Relaxed structures: P63/mmc Ti(0001) on R3c BiAlO3(11-20)

11 cells of Ti(0001) on 2 of BiAlO3(11-20), with [14-50] along [2-201]; the film is strained by +3.0% and −2.9% in the plane and −0.3% along its normal. The learned potential PET-MAD placed the film on the substrate, for up to three pairs of terminations. DFT then relaxed up to 6 Å on each side of the interface, with the rest of the substrate held and the rest of the film rigid, and the same atoms of each slab alone.

The interface (Al28Bi28O84Ti55), relaxed in r2SCAN+rVV10:
195
Lattice="0.0728 7.5934 0 -10.7756 0 0 0 0 43.2" pbc="T T F"
O -6.6 2.322 6.92
O -1.212 2.322 6.92
O -6.362 5.783 7.083
O -0.974 5.783 7.083
Bi -5.538 3.905 7.817
Bi -0.15 3.905 7.817
Bi -5.542 0.099 7.994
Bi -0.154 0.099 7.994
O -7.725 0.223 7.983
O -2.337 0.223 7.983
Al -7.655 2.039 8.382
Al -2.267 2.039 8.382
Al -7.65 5.962 8.421
Al -2.262 5.962 8.421
O -7.6 4.07 8.527
O -2.212 4.07 8.527
O -9.107 6.189 9.44
O -3.719 6.189 9.44
O -6.21 1.868 9.461
O -0.823 1.868 9.461
O -8.938 2.037 9.637
O -3.55 2.037 9.637
O -6.343 6.305 9.646
O -0.955 6.305 9.646
O -10.29 4.061 10.648
O -4.903 4.061 10.648
Al -10.466 2.127 10.857
Al -5.079 2.127 10.857
Bi -8.051 3.9 10.947
Bi -2.663 3.9 10.947
Al -10.407 5.93 10.862
Al -5.02 5.93 10.862
Bi -8.056 0.138 10.95
Bi -2.668 0.138 10.95
O -10.279 0.266 11.194
O -4.892 0.266 11.194
O -8.844 5.84 12.069
O -3.456 5.84 12.069
O -6.387 2.368 12.181
O -0.999 2.368 12.181
O -9.074 2.361 12.267
O -3.686 2.361 12.267
O -6.157 5.865 12.376
O -0.769 5.865 12.376
O -7.623 0.262 13.351
O -2.235 0.262 13.351
Bi -10.713 0.044 13.565
Bi -5.325 0.044 13.565
Al -7.752 2.116 13.565
Al -2.364 2.116 13.565
Bi -10.676 3.841 13.565
Bi -5.289 3.841 13.565
Al -7.716 5.913 13.565
Al -2.328 5.913 13.565
O -7.587 4.058 13.779
O -2.199 4.058 13.779
O -6.194 2.068 14.753
O -0.806 2.068 14.753
O -9.063 6.168 14.838
O -3.676 6.168 14.838
O -6.37 6.168 14.967
O -0.982 6.168 14.967
O -8.887 2.068 15.052
O -3.5 2.068 15.052
O -10.28 4.058 16.026
O -4.893 4.058 16.026
Bi -8.019 0.044 16.24
Bi -2.631 0.044 16.24
Al -10.446 2.116 16.24
Al -5.058 2.116 16.24
Bi -7.983 3.841 16.24
Bi -2.595 3.841 16.24
Al -10.41 5.913 16.24
Al -5.022 5.913 16.24
O -10.317 0.262 16.454
O -4.929 0.262 16.454
O -8.851 5.865 17.429
O -3.463 5.865 17.429
O -6.406 2.372 17.514
O -1.018 2.372 17.514
O -9.1 2.372 17.643
O -3.712 2.372 17.643
O -6.157 5.865 17.727
O -0.769 5.865 17.727
O -7.623 0.262 18.702
O -2.235 0.262 18.702
Bi -10.713 0.044 18.916
Bi -5.325 0.044 18.916
Al -7.752 2.116 18.916
Al -2.364 2.116 18.916
Bi -10.676 3.841 18.916
Bi -5.289 3.841 18.916
Al -7.716 5.913 18.916
Al -2.328 5.913 18.916
O -7.587 4.058 19.13
O -2.199 4.058 19.13
O -0.804 2.06 20.049
O -6.181 2.064 20.104
O -8.989 6.085 20.21
O -0.934 6.098 20.236
O -3.62 6.077 20.312
O -6.331 6.201 20.277
O -8.882 2.059 20.375
O -3.491 2.134 20.462
O -10.328 4.018 21.363
Bi -8.124 3.963 21.441
Bi -8.213 0.116 21.534
Bi -2.574 0.253 21.485
O -5.013 4.092 21.508
O -10.39 0.233 21.594
Bi -2.562 4.02 21.576
Al -5.1 6.037 21.632
Al -10.555 2.108 21.664
Al -5.126 2.096 21.654
Al -10.57 5.91 21.707
O -4.808 0.278 21.786
O -1.282 2.305 22.662
O -9.025 5.857 22.77
O -6.488 2.308 22.924
O -1.117 5.792 22.926
O -9.152 2.091 22.973
O -6.351 5.85 23.012
O -3.759 2.632 23.155
O -3.677 5.548 23.254
O -2.532 0.346 23.793
Bi -5.181 4.109 23.975
Al -7.787 5.763 24.048
Al -2.36 2.038 24.102
Al -7.839 2.302 24.098
Al -2.298 6.266 24.139
O -7.855 4.03 24.496
Bi -10.422 0.286 24.797
O -8.202 7.318 24.836
Bi -0.226 3.873 25.115
Bi -5.332 0.43 25.18
O -2.929 1.953 25.916
O -6.836 5.601 25.941
O -7.932 2.048 25.953
O -2.057 6.593 25.984
O -4.096 4.673 26.203
Ti -7.599 3.94 26.548
Ti -8.187 6.798 26.791
Ti -4.323 2.93 27.037
Ti -3.339 0.218 27.157
Ti -9.492 1.916 27.25
Ti -1.5 2.418 27.246
Ti -2.489 5.08 27.221
Ti -5.345 5.841 27.199
Ti -0.465 7.107 27.281
Ti -6.564 1.378 27.409
Ti -10.161 4.564 27.596
Ti -5.697 3.995 29.373
Ti -8.428 4.939 29.422
Ti -9.504 7.566 29.398
Ti -1.811 0.688 29.457
Ti -4.679 1.357 29.46
Ti -7.877 2.225 29.545
Ti -2.849 3.435 29.459
Ti -0.896 5.562 29.541
Ti -3.731 6.193 29.471
Ti -6.658 6.952 29.486
Ti -10.703 2.72 29.56
Ti -3.473 0.368 31.765
Ti -6.406 1.058 31.765
Ti -9.338 1.748 31.765
Ti -1.494 2.438 31.765
Ti -4.426 3.129 31.765
Ti -7.359 3.819 31.765
Ti -10.291 4.509 31.765
Ti -2.447 5.2 31.765
Ti -5.38 5.89 31.765
Ti -8.312 6.58 31.765
Ti -0.468 7.271 31.765
Ti -9.622 0.018 34.114
Ti -1.779 0.708 34.114
Ti -4.711 1.398 34.114
Ti -7.643 2.088 34.114
Ti -10.575 2.779 34.114
Ti -2.732 3.469 34.114
Ti -5.664 4.159 34.114
Ti -8.596 4.85 34.114
Ti -0.753 5.54 34.114
Ti -3.685 6.23 34.114
Ti -6.617 6.92 34.114
Ti -3.46 0.331 36.281
Ti -6.392 1.021 36.281
Ti -9.324 1.712 36.281
Ti -1.481 2.402 36.281
Ti -4.413 3.092 36.281
Ti -7.345 3.783 36.281
Ti -10.277 4.473 36.281
Ti -2.434 5.163 36.281
Ti -5.366 5.853 36.281
Ti -8.298 6.544 36.281
Ti -0.455 7.234 36.281

The strained slab of P63/mmc Ti(0001) alone (Ti55), relaxed in r2SCAN+rVV10:
55
Lattice="0.0728 7.5934 0 -10.7756 0 0 0 0 22.4" pbc="T T F"
Ti -0.001 0.285 6.712
Ti -2.934 0.976 6.709
Ti -5.867 1.667 6.712
Ti -8.797 2.358 6.711
Ti -0.953 3.047 6.712
Ti -3.888 3.737 6.711
Ti -6.819 4.428 6.713
Ti -9.754 5.118 6.712
Ti -1.91 5.81 6.711
Ti -4.841 6.499 6.712
Ti -7.774 7.188 6.707
Ti -9.101 0.64 8.859
Ti -1.26 1.331 8.86
Ti -4.191 2.02 8.86
Ti -7.124 2.713 8.862
Ti -10.054 3.401 8.861
Ti -2.212 4.092 8.86
Ti -5.143 4.782 8.861
Ti -8.077 5.475 8.86
Ti -0.235 6.163 8.861
Ti -3.167 6.855 8.861
Ti -6.101 7.544 8.86
Ti -0.002 0.31 11.202
Ti -2.934 1.001 11.202
Ti -5.866 1.691 11.202
Ti -8.798 2.381 11.202
Ti -0.955 3.071 11.202
Ti -3.887 3.762 11.202
Ti -6.819 4.452 11.202
Ti -9.751 5.142 11.202
Ti -1.908 5.833 11.202
Ti -4.84 6.523 11.202
Ti -7.772 7.213 11.202
Ti -9.082 0.65 13.55
Ti -1.239 1.341 13.55
Ti -4.171 2.031 13.55
Ti -7.103 2.721 13.55
Ti -10.036 3.412 13.55
Ti -2.192 4.102 13.55
Ti -5.124 4.792 13.55
Ti -8.056 5.483 13.55
Ti -0.213 6.173 13.55
Ti -3.145 6.863 13.55
Ti -6.077 7.553 13.55
Ti -10.764 0.274 15.717
Ti -2.92 0.964 15.717
Ti -5.853 1.654 15.717
Ti -8.785 2.345 15.717
Ti -0.941 3.035 15.717
Ti -3.874 3.725 15.717
Ti -6.806 4.415 15.717
Ti -9.738 5.106 15.717
Ti -1.894 5.796 15.717
Ti -4.827 6.486 15.717
Ti -7.759 7.177 15.717

The interface (Al28Bi28O84Ti55), relaxed in r2SCAN+rVV10:
195
Lattice="0.0728 7.5934 0 -10.7756 0 0 0 0 43.2" pbc="T T F"
O -8.687 2.393 6.909
O -3.3 2.393 6.909
O -9.256 5.845 7.09
O -3.868 5.845 7.09
Bi -9.886 3.89 7.698
Bi -4.498 3.89 7.698
O -7.458 0.109 7.764
O -2.07 0.109 7.764
Bi -10.605 0.002 8.147
Bi -5.217 0.002 8.147
Al -7.76 1.836 8.295
Al -2.372 1.836 8.295
Al -7.878 6.042 8.345
Al -2.491 6.042 8.345
O -7.944 4.226 8.61
O -2.556 4.226 8.61
O -6.248 1.928 9.289
O -0.86 1.928 9.289
O -6.259 6.167 9.412
O -0.872 6.167 9.412
O -9.077 6.447 9.618
O -3.689 6.447 9.618
O -8.953 1.906 9.663
O -3.565 1.906 9.663
O -10.22 4.067 10.606
O -4.832 4.067 10.606
Al -10.52 2.152 10.779
Al -5.133 2.152 10.779
Bi -8.012 3.925 10.911
Bi -2.624 3.925 10.911
Al -10.436 5.932 10.863
Al -5.048 5.932 10.863
Bi -8.094 0.223 11.047
Bi -2.706 0.223 11.047
O -10.375 0.295 11.214
O -4.987 0.295 11.214
O -8.861 5.855 12.102
O -3.473 5.855 12.102
O -6.376 2.397 12.155
O -0.988 2.397 12.155
O -9.05 2.326 12.254
O -3.662 2.326 12.254
O -6.157 5.865 12.381
O -0.769 5.865 12.381
O -7.623 0.262 13.356
O -2.235 0.262 13.356
Bi -10.713 0.044 13.57
Bi -5.325 0.044 13.57
Al -7.752 2.116 13.57
Al -2.364 2.116 13.57
Bi -10.676 3.841 13.57
Bi -5.289 3.841 13.57
Al -7.716 5.913 13.57
Al -2.328 5.913 13.57
O -7.587 4.058 13.784
O -2.199 4.058 13.784
O -6.194 2.068 14.758
O -0.806 2.068 14.758
O -9.063 6.168 14.843
O -3.676 6.168 14.843
O -6.37 6.168 14.972
O -0.982 6.168 14.972
O -8.887 2.068 15.057
O -3.5 2.068 15.057
O -10.28 4.058 16.031
O -4.893 4.058 16.031
Bi -8.019 0.044 16.245
Bi -2.631 0.044 16.245
Al -10.446 2.116 16.245
Al -5.058 2.116 16.245
Bi -7.983 3.841 16.245
Bi -2.595 3.841 16.245
Al -10.41 5.913 16.245
Al -5.022 5.913 16.245
O -10.317 0.262 16.459
O -4.929 0.262 16.459
O -8.851 5.865 17.434
O -3.463 5.865 17.434
O -6.406 2.372 17.518
O -1.018 2.372 17.518
O -9.1 2.372 17.648
O -3.712 2.372 17.648
O -6.157 5.865 17.732
O -0.769 5.865 17.732
O -7.623 0.262 18.707
O -2.235 0.262 18.707
Bi -10.713 0.044 18.921
Bi -5.325 0.044 18.921
Al -7.752 2.116 18.921
Al -2.364 2.116 18.921
Bi -10.676 3.841 18.921
Bi -5.289 3.841 18.921
Al -7.716 5.913 18.921
Al -2.328 5.913 18.921
O -7.587 4.058 19.135
O -2.199 4.058 19.135
O -6.185 2.058 20.091
O -0.822 2.071 20.112
O -9.024 6.133 20.206
O -3.631 6.131 20.219
O -6.345 6.182 20.28
O -0.989 6.177 20.308
O -8.9 2.077 20.387
O -3.477 2.066 20.418
Bi -2.665 0.12 21.387
O -10.374 4.058 21.408
O -4.913 4.05 21.35
Bi -8.199 0.087 21.521
Bi -8.151 3.901 21.535
Bi -2.602 3.912 21.534
Al -5.118 2.09 21.622
Al -5.121 5.993 21.636
O -10.361 0.254 21.675
O -4.885 0.268 21.696
Al -10.555 2.103 21.745
Al -10.591 5.952 21.795
O -1.203 2.221 22.857
O -6.411 2.338 22.903
O -3.699 5.738 22.875
O -9.019 5.885 22.852
O -9.092 2.29 22.989
O -3.73 2.475 23.037
O -6.36 5.813 23.013
O -1.109 5.931 23.054
Al -2.4 1.944 24.078
Al -7.73 2.133 24.111
Bi -5.199 4.094 24.07
Al -7.787 5.885 24.121
Al -2.49 6.148 24.082
O -7.774 0.207 24.475
O -7.436 4.03 24.514
O -2.749 0.273 24.621
Bi -5.256 0.275 24.836
Bi -10.545 4.099 25.019
Bi -10.646 0.245 25.122
O -2.806 5.173 25.523
O -2.542 2.587 25.784
O -7.537 2.12 26.038
O -7.88 5.854 26.051
Ti -7.948 0.108 26.532
Ti -7.014 4.128 26.527
Ti -3.886 3.762 26.805
Ti -2.932 1.032 26.924
Ti -1.677 5.745 27.044
Ti -1.044 3.044 27.243
Ti -9.582 5.336 27.206
Ti -5.111 6.474 27.237
Ti -5.898 1.753 27.297
Ti -9.028 2.52 27.332
O -3.263 6.841 27.348
Ti -10.718 0.355 27.724
Ti -4.145 2.053 29.344
Ti -2.436 4.174 29.333
Ti -5.258 4.673 29.308
Ti -3.096 6.855 29.339
Ti -8.948 0.663 29.5
Ti -1.426 1.434 29.525
Ti -7.279 2.881 29.469
Ti -10.183 3.414 29.525
Ti -8.075 5.547 29.507
Ti -6.172 7.586 29.49
Ti -0.364 6.059 29.55
Ti -0.035 0.347 31.74
Ti -2.967 1.037 31.74
Ti -5.9 1.728 31.74
Ti -8.832 2.418 31.74
Ti -0.988 3.108 31.74
Ti -3.921 3.798 31.74
Ti -6.853 4.489 31.74
Ti -9.785 5.179 31.74
Ti -1.942 5.869 31.74
Ti -4.874 6.56 31.74
Ti -7.806 7.25 31.74
Ti -9.116 0.687 34.088
Ti -1.273 1.377 34.088
Ti -4.205 2.068 34.088
Ti -7.137 2.758 34.088
Ti -10.069 3.448 34.088
Ti -2.226 4.139 34.088
Ti -5.158 4.829 34.088
Ti -8.09 5.519 34.088
Ti -0.247 6.21 34.088
Ti -3.179 6.9 34.088
Ti -6.111 7.59 34.088
Ti -0.022 0.31 36.255
Ti -2.954 1 36.255
Ti -5.886 1.691 36.255
Ti -8.818 2.381 36.255
Ti -0.975 3.071 36.255
Ti -3.907 3.762 36.255
Ti -6.839 4.452 36.255
Ti -9.771 5.142 36.255
Ti -1.928 5.833 36.255
Ti -4.86 6.523 36.255
Ti -7.793 7.213 36.255

The interface (Al28Bi28O84Ti55), relaxed in r2SCAN+rVV10:
195
Lattice="0.0728 7.5934 0 -10.7756 0 0 0 0 43.2" pbc="T T F"
O -6.263 5.861 7.029
O -0.875 5.861 7.029
O -9.549 2.212 7.184
O -4.161 2.212 7.184
Bi -5.444 0.047 7.931
Bi -0.056 0.047 7.931
O -7.594 0.384 7.901
O -2.206 0.384 7.901
Bi -10.579 3.829 8.149
Bi -5.191 3.829 8.149
Al -8.064 2.104 8.223
Al -2.676 2.104 8.223
O -7.77 3.985 8.244
O -2.383 3.985 8.244
Al -7.569 5.832 8.27
Al -2.182 5.832 8.27
O -6.21 2.132 9.264
O -0.822 2.132 9.264
O -9.052 6.189 9.309
O -3.665 6.189 9.309
O -6.391 6.183 9.627
O -1.003 6.183 9.627
O -8.891 2.035 9.81
O -3.503 2.035 9.81
O -10.261 4.073 10.577
O -4.873 4.073 10.577
Bi -8.012 0.033 10.823
Bi -2.624 0.033 10.823
Al -10.481 2.102 10.814
Al -5.094 2.102 10.814
Al -10.412 5.932 10.826
Al -5.024 5.932 10.826
Bi -7.989 3.825 10.894
Bi -2.601 3.825 10.894
O -10.33 0.254 11.073
O -4.942 0.254 11.073
O -8.849 5.852 12.004
O -3.461 5.852 12.004
O -6.426 2.374 12.093
O -1.038 2.374 12.093
O -9.129 2.416 12.291
O -3.741 2.416 12.291
O -6.157 5.865 12.33
O -0.769 5.865 12.33
O -7.623 0.262 13.304
O -2.235 0.262 13.304
Bi -10.713 0.044 13.518
Bi -5.325 0.044 13.518
Al -7.752 2.116 13.518
Al -2.364 2.116 13.518
Bi -10.676 3.841 13.518
Bi -5.289 3.841 13.518
Al -7.716 5.913 13.518
Al -2.328 5.913 13.518
O -7.587 4.058 13.732
O -2.199 4.058 13.732
O -6.194 2.068 14.707
O -0.806 2.068 14.707
O -9.063 6.168 14.791
O -3.676 6.168 14.791
O -6.37 6.168 14.921
O -0.982 6.168 14.921
O -8.887 2.068 15.005
O -3.5 2.068 15.005
O -10.28 4.058 15.98
O -4.893 4.058 15.98
Bi -8.019 0.044 16.194
Bi -2.631 0.044 16.194
Al -10.446 2.116 16.194
Al -5.058 2.116 16.194
Bi -7.983 3.841 16.194
Bi -2.595 3.841 16.194
Al -10.41 5.913 16.194
Al -5.022 5.913 16.194
O -10.317 0.262 16.408
O -4.929 0.262 16.408
O -8.851 5.865 17.383
O -3.463 5.865 17.383
O -6.406 2.372 17.467
O -1.018 2.372 17.467
O -9.1 2.372 17.596
O -3.712 2.372 17.596
O -6.157 5.865 17.681
O -0.769 5.865 17.681
O -7.623 0.262 18.656
O -2.235 0.262 18.656
Bi -10.713 0.044 18.869
Bi -5.325 0.044 18.869
Al -7.752 2.116 18.869
Al -2.364 2.116 18.869
Bi -10.676 3.841 18.869
Bi -5.289 3.841 18.869
Al -7.716 5.913 18.869
Al -2.328 5.913 18.869
O -7.587 4.058 19.084
O -2.199 4.058 19.084
O -6.204 2.059 20.041
O -0.826 2.046 20.093
O -6.351 6.149 20.233
O -3.62 6.141 20.153
O -9.025 6.153 20.195
O -0.945 6.196 20.241
O -3.524 2.049 20.302
O -8.876 2.046 20.389
O -10.356 4.044 21.319
O -4.908 4.048 21.262
Bi -2.785 0.138 21.428
Bi -8.049 0.153 21.381
Bi -2.726 3.952 21.445
Bi -7.956 3.954 21.539
O -4.974 0.247 21.648
Al -10.485 2.146 21.599
Al -5.126 2.115 21.621
Al -10.489 5.965 21.62
O -10.23 0.304 21.741
Al -5.174 5.915 21.683
O -3.627 5.825 22.746
O -3.621 2.322 22.83
O -6.502 2.353 22.772
O -6.45 5.586 22.936
O -9.068 5.652 22.881
O -0.952 6.041 22.983
O -0.93 2.366 23.069
O -9.054 2.539 23.113
O -7.813 0.152 24
Al -7.648 1.885 23.996
Al -7.764 5.996 24.007
Al -2.42 6.018 23.991
Al -2.417 2.237 24.109
Bi -10.576 3.985 24.241
O -2.355 0.358 24.355
Bi -10.74 0.179 24.587
O -2.039 4.267 24.572
Bi -5.277 0.061 24.861
Bi -5.021 3.869 24.963
O -7.496 2.363 25.735
O -8.145 5.254 25.682
O -3.049 6.153 25.785
O -2.355 2.255 26.006
O -9.099 0.119 26.294
Ti -2.509 0.239 26.491
Ti -1.927 4.788 26.59
Ti -6.936 4.051 26.889
Ti -9.704 4.649 27.036
Ti -6.035 1.374 27.075
Ti -8.802 1.82 27.1
Ti -4.612 5.858 27.108
Ti -7.591 6.749 27.105
Ti -0.746 2.34 27.209
Ti -3.812 2.852 27.276
Ti -10.57 7.249 27.398
Ti -4.489 0.202 29.209
Ti -1.703 6.931 29.247
Ti -5.559 2.889 29.331
Ti -8.377 3.526 29.275
Ti -0.549 4.281 29.27
Ti -3.405 4.828 29.322
Ti -6.335 5.604 29.289
Ti -7.474 0.76 29.402
Ti -9.202 6.179 29.392
Ti -10.294 1.489 29.463
Ti -2.4 2.036 29.46
Ti -2.83 0.401 31.639
Ti -5.762 1.091 31.639
Ti -8.694 1.782 31.639
Ti -0.851 2.472 31.639
Ti -3.783 3.162 31.639
Ti -6.715 3.853 31.639
Ti -9.647 4.543 31.639
Ti -1.804 5.233 31.639
Ti -4.736 5.924 31.639
Ti -7.668 6.614 31.639
Ti -10.6 7.304 31.639
Ti -4.524 0.061 33.987
Ti -7.457 0.751 33.987
Ti -10.389 1.442 33.987
Ti -2.545 2.132 33.987
Ti -5.478 2.822 33.987
Ti -8.41 3.513 33.987
Ti -0.566 4.203 33.987
Ti -3.499 4.893 33.987
Ti -6.431 5.583 33.987
Ti -9.363 6.274 33.987
Ti -1.519 6.964 33.987
Ti -2.843 0.438 36.154
Ti -5.775 1.128 36.154
Ti -8.707 1.818 36.154
Ti -0.864 2.509 36.154
Ti -3.796 3.199 36.154
Ti -6.728 3.889 36.154
Ti -9.661 4.58 36.154
Ti -1.817 5.27 36.154
Ti -4.749 5.96 36.154
Ti -7.681 6.651 36.154
Ti -10.614 7.341 36.154
